Relaxed structures: Fm-3m Cs2PbCl6(111) on P63mc InN(0001)A

1 cell of Cs2PbCl6(111) on 4 of InN(0001)A, with [1-10] along [11-20]; the film is strained by −3.5% and −3.5% in the plane and +2.2% along its normal. The learned potential PET-MAD placed the film on the substrate, for up to three pairs of terminations. DFT then relaxed up to 6 Å on each side of the interface, with the rest of the substrate held and the rest of the film rigid, and the same atoms of each slab alone.

The interface (24 Cl, 8 Cs, 32 In, 32 N and 4 Pb atoms), relaxed in r2SCAN+rVV10:
100
Lattice="7.0808 0 0 -3.5404 6.1322 0 0 0 60.48" pbc="T T F"
N 3.545 2.076 7.348
N -1.799 5.09 7.352
N 1.802 5.083 7.355
In 3.544 4.084 7.931
In 1.969 0.907 7.968
In 5.117 0.903 7.966
In -0.001 4.304 7.967
N 1.759 1.03 10.125
N 5.324 1.029 10.122
N 0 4.071 10.124
N 3.54 4.085 10.152
In 0 2.042 10.822
In 3.541 2.064 10.805
In -1.789 5.098 10.803
In 1.789 5.098 10.803
N 0 2.044 12.971
N 3.54 2.044 12.971
N -1.77 5.11 12.971
N 1.77 5.11 12.971
In 1.77 1.022 13.665
In 5.311 1.022 13.665
In 0 4.088 13.665
In 3.54 4.088 13.665
N 1.77 1.022 15.832
N 5.311 1.022 15.832
N 0 4.088 15.832
N 3.54 4.088 15.832
In 0 2.044 16.527
In 3.54 2.044 16.527
In -1.77 5.11 16.527
In 1.77 5.11 16.527
N 0 2.044 18.694
N 3.54 2.044 18.694
N -1.77 5.11 18.694
N 1.77 5.11 18.694
In 1.77 1.022 19.388
In 5.311 1.022 19.388
In 0 4.088 19.388
In 3.54 4.088 19.388
N 1.77 1.022 21.556
N 5.311 1.022 21.556
N 0 4.088 21.556
N 3.54 4.088 21.556
In 0 2.044 22.25
In 3.54 2.044 22.25
In -1.77 5.11 22.25
In 1.77 5.11 22.25
N -0.04 2.031 24.408
N 3.559 2.051 24.417
N -1.766 5.098 24.395
N 1.773 5.141 24.424
In 1.762 1.028 25.02
In 0.014 4.079 25.084
In 3.536 4.099 25.107
In 5.296 1.028 25.234
N 1.756 1.006 27.144
N 0.008 4.068 27.225
N 3.563 4.123 27.27
N 5.277 1.04 27.466
In -1.731 5.139 27.796
In 0.094 2.039 28.03
In 3.412 2.074 28
In 1.759 5.021 28.181
N 1.766 2.995 29.316
Cl -0.296 5.79 30.003
Cl 6.861 0.011 30.106
Cl 1.742 3.019 31.07
Cs 5.197 2.703 31.597
Pb 1.603 0.334 32.803
Cl 3.434 1.525 34.219
Cl -0.179 1.535 34.27
Cl -1.917 4.504 34.575
Cs 1.624 4.565 34.735
Cs 1.606 0.456 37.552
Cl 5.127 0.455 37.603
Cl -0.15 3.507 37.608
Cl 3.384 3.539 37.607
Pb 1.607 4.546 39.103
Cl 1.625 2.505 40.603
Cl -0.171 5.548 40.6
Cl 3.362 5.587 40.602
Cs 5.145 2.503 40.655
Cl -0.157 1.494 43.731
Cl 3.39 1.463 43.731
Cl -1.954 4.543 43.727
Cs 1.606 4.544 43.675
Pb 5.147 2.502 45.227
Cl 5.165 0.461 46.727
Cl -0.178 3.543 46.725
Cl 3.369 3.504 46.723
Cs 1.605 0.459 46.779
Cs 5.148 2.502 49.773
Cl 1.601 2.508 49.876
Cl -0.162 5.571 49.882
Cl 3.374 5.559 49.881
Pb 1.603 0.46 51.383
Cl -0.189 1.491 52.847
Cl 3.391 1.497 52.845
Cl -1.933 4.531 52.855
Cs 1.608 4.546 52.858

The strained slab of Fm-3m Cs2PbCl6(111) alone (24 Cl, 8 Cs and 4 Pb atoms), relaxed in r2SCAN+rVV10:
36
Lattice="7.0808 0 0 -3.5404 6.1322 0 0 0 34.56" pbc="T T F"
Cl 1.537 2.514 6.616
Cs 5.08 2.483 6.623
Cl -0.206 5.536 6.613
Cl 3.283 5.534 6.617
Pb 1.54 0.439 8.06
Cl -0.232 1.46 9.574
Cl 3.312 1.463 9.572
Cl -1.998 4.524 9.572
Cs 1.541 4.524 9.687
Cs 1.544 0.43 12.659
Cl 5.065 0.43 12.71
Cl -0.212 3.481 12.715
Cl 3.322 3.513 12.714
Pb 1.546 4.52 14.211
Cl 1.564 2.479 15.711
Cl -0.232 5.522 15.707
Cl 3.301 5.561 15.709
Cs 5.084 2.477 15.762
Cl 3.329 1.437 18.838
Cl -0.218 1.469 18.838
Cl -2.015 4.518 18.834
Cs 1.544 4.519 18.782
Pb 5.086 2.476 20.334
Cl 5.104 0.435 21.834
Cl -0.239 3.517 21.832
Cl 3.308 3.478 21.83
Cs 1.544 0.433 21.886
Cs 5.087 2.477 24.88
Cl 1.54 2.482 24.983
Cl -0.223 5.545 24.989
Cl 3.313 5.534 24.988
Pb 1.542 0.434 26.49
Cl -0.25 1.465 27.954
Cl 3.33 1.471 27.952
Cl -1.994 4.505 27.962
Cs 1.546 4.52 27.965

The interface (24 Cl, 8 Cs, 32 In, 32 N and 4 Pb atoms), relaxed in r2SCAN+rVV10:
100
Lattice="7.0808 0 0 -3.5404 6.1322 0 0 0 60.48" pbc="T T F"
In 5.3 1.017 6.528
N 5.31 1.019 8.719
N 1.77 1.018 8.934
N -0.001 4.084 8.928
N 3.542 4.084 8.934
In -1.77 5.106 9.341
In 0.01 2.048 9.396
In 3.529 2.047 9.4
In 1.77 5.094 9.398
N -0.009 2.038 11.597
N 3.55 2.038 11.599
N -1.771 5.11 11.583
N 1.77 5.12 11.599
In 1.77 1.017 12.216
In 5.311 1.021 12.248
In -0.004 4.089 12.217
In 3.545 4.089 12.216
N 1.77 1.022 14.405
N 5.311 1.022 14.405
N 0 4.088 14.405
N 3.54 4.088 14.405
In 0 2.044 15.099
In 3.54 2.044 15.099
In -1.77 5.11 15.099
In 1.77 5.11 15.099
N 0 2.044 17.267
N 3.54 2.044 17.267
N -1.77 5.11 17.267
N 1.77 5.11 17.267
In 1.77 1.022 17.961
In 5.311 1.022 17.961
In 0 4.088 17.961
In 3.54 4.088 17.961
N 1.77 1.022 20.128
N 5.311 1.022 20.128
N 0 4.088 20.128
N 3.54 4.088 20.128
In 0 2.044 20.822
In 3.54 2.044 20.822
In -1.77 5.11 20.822
In 1.77 5.11 20.822
N 0 2.044 22.99
N 3.54 2.044 22.99
N -1.77 5.11 22.99
N 1.77 5.11 22.99
In 1.77 1.022 23.684
In 5.311 1.022 23.684
In 0 4.088 23.684
In 3.54 4.088 23.684
N 1.768 1.023 25.844
N 5.308 1.022 25.843
N 0 4.088 25.844
N 3.537 4.087 25.844
In -1.772 5.109 26.517
In -0.01 2.039 26.568
In 3.546 2.039 26.569
In 1.768 5.12 26.571
N 0.098 2.102 28.689
N 3.429 2.105 28.691
N 1.767 4.992 28.692
N -1.774 5.108 28.702
In 1.764 1.005 29.373
In -0.015 4.093 29.372
In 3.549 4.097 29.375
Cl 1.754 0.928 31.821
Cl -0.085 4.115 31.821
Cl 3.593 4.114 31.825
Cs 5.292 1.007 32.507
Pb 1.749 3.048 34.026
Cl -0.118 1.969 35.475
Cl 3.606 1.97 35.487
Cl 1.738 5.197 35.483
Cs -1.8 5.088 35.722
Cs 1.728 3.038 38.582
Cl 5.289 3.042 38.637
Cl -0.052 6.118 38.637
Cl 3.489 6.086 38.633
Pb -1.813 5.083 40.133
Cl 1.704 0.992 41.632
Cl 3.511 4.045 41.63
Cl -0.036 4.078 41.633
Cs 5.266 0.994 41.685
Cs -1.812 5.082 44.705
Cl -0.052 2.03 44.761
Cl 3.489 1.998 44.757
Cl 1.749 5.086 44.761
Pb 5.268 0.995 46.257
Cs 1.726 3.038 47.809
Cl 5.244 3.036 47.755
Cl -0.03 6.089 47.753
Cl 3.504 6.122 47.757
Cs 5.268 0.996 50.802
Cl 1.734 0.988 50.911
Cl -0.051 4.059 50.905
Cl 3.496 4.064 50.912
Pb 1.724 3.037 52.413
Cl -0.065 2.001 53.877
Cl 3.511 2.01 53.885
Cs -1.812 5.084 53.888
Cl 1.719 5.104 53.875
